Relaxed point defects in ScCr3Li4Si4O16 (P2)

Each is one defect in a periodic cell, named by the atoms that it adds and removes. Nearby atoms may have rearranged, and its site needn't be the most stable one. Unless it was free, the lattice is the bulk crystal's, which may come from another functional.

One O vacancy (Cr12Li16O63Sc4Si16), relaxed in r2SCAN+U:
111
Lattice="-11.2926 0 -0.0304 -5.6388 5.6829 7.9684 11.2775 0 -15.9367" pbc="T T T"
O 0.017 1.339 -13.906
O 2.734 1.344 -13.86
O 5.656 1.339 -13.903
O 8.374 1.341 -13.835
Si 1.375 1.375 -12.948
Si 7.01 1.382 -12.93
O 1.344 2.757 -12.061
O -1.366 0.005 -11.984
O 1.348 0.006 -11.973
O 4.273 0.024 -11.976
O 6.987 0.01 -11.958
O 6.975 2.756 -12.04
O -1.365 2.757 -11.903
O 4.243 2.788 -11.866
Si -1.399 1.379 -11.021
Si 4.236 1.394 -11.001
O -2.754 1.34 -10.105
O -0.035 1.336 -10.053
O 2.871 1.354 -10.092
Li 1.476 2.745 -10.087
Li -4.006 2.837 -10.06
O 5.597 1.344 -10.041
Si -1.423 4.306 -9.006
Si 4.118 4.374 -9.019
O -1.43 2.964 -8.09
O 4.18 3.003 -8.113
Li -2.844 1.569 -7.994
Sc -0.013 1.567 -7.979
Li 2.806 1.576 -7.995
Sc 5.61 1.61 -7.982
O -4.248 5.642 -8.012
O -1.395 5.626 -7.989
O 1.421 5.618 -7.987
O -4.238 2.978 -7.914
O 1.412 2.971 -7.904
O 4.245 5.668 -7.941
Si -4.229 4.321 -7.001
Si 1.428 4.305 -6.97
O -5.602 4.316 -6.018
O -2.902 4.333 -6.046
O 0.047 4.315 -5.999
O 2.751 4.322 -6.015
Cr -1.489 5.663 -5.985
Cr 4.156 5.662 -5.96
O -5.619 1.331 -5.94
O -2.906 1.334 -5.893
O 0.022 1.334 -5.921
O 2.737 1.341 -5.878
Li -1.658 2.838 -5.939
Li 3.987 2.837 -5.904
Si -4.261 1.365 -4.969
Si 1.383 1.381 -4.957
O -4.291 2.745 -4.09
O 1.349 2.761 -4.078
O -7.002 0.009 -4.025
O -1.371 0 -4.007
O 1.353 0.008 -3.991
Li -2.83 4.102 -4.01
Li 2.82 4.107 -3.984
Cr -5.649 4.165 -4.015
Cr -0.006 4.178 -3.998
O -7.008 2.759 -3.941
O -1.357 2.755 -3.922
Si -7.026 1.383 -3.048
Si -1.366 1.379 -3.039
O -8.392 1.339 -2.142
O -5.679 1.339 -2.093
O -2.707 1.312 -2.111
O -0.009 1.346 -2.076
Li -9.65 2.833 -2.093
Li -4 2.797 -2.092
O -8.406 4.333 -1.981
O -5.701 4.315 -2.013
O -2.757 4.326 -1.974
O -0.057 4.326 -1.998
Cr -4.168 5.648 -2.029
Cr -9.816 5.666 -2.045
Si -7.076 4.308 -1.033
Si -1.432 4.322 -1.017
Sc -5.634 1.557 -0.059
O -7.061 2.964 -0.122
O -1.419 2.982 -0.104
Li -8.466 1.571 -0.04
Li -2.814 1.575 0.005
Sc 0.002 1.581 -0.008
O -7.046 5.632 -0.019
O -4.25 5.63 -0.027
O -1.409 5.647 -0.006
O -9.906 5.653 -0.047
O -9.87 2.98 0.052
O -4.221 2.964 0.079
Si -9.871 4.326 0.957
Si -4.218 4.308 0.989
O -11.238 4.323 1.949
O -8.534 4.329 1.898
O -2.892 4.33 1.943
Li -7.252 2.834 1.989
O -5.596 4.315 1.967
Cr -7.126 5.659 1.981
Cr -1.483 5.662 1.999
Li -1.641 2.836 2.05
Li -8.512 4.086 3.804
Li -2.823 4.102 3.975
Cr -11.29 4.182 3.956
Cr -5.651 4.179 3.978
O -9.9 5.664 3.964
Cr -15.445 5.659 5.921
O -14.028 4.329 5.979
O -11.312 4.286 5.958
O -5.725 4.348 5.963
Cr -9.688 5.572 5.963
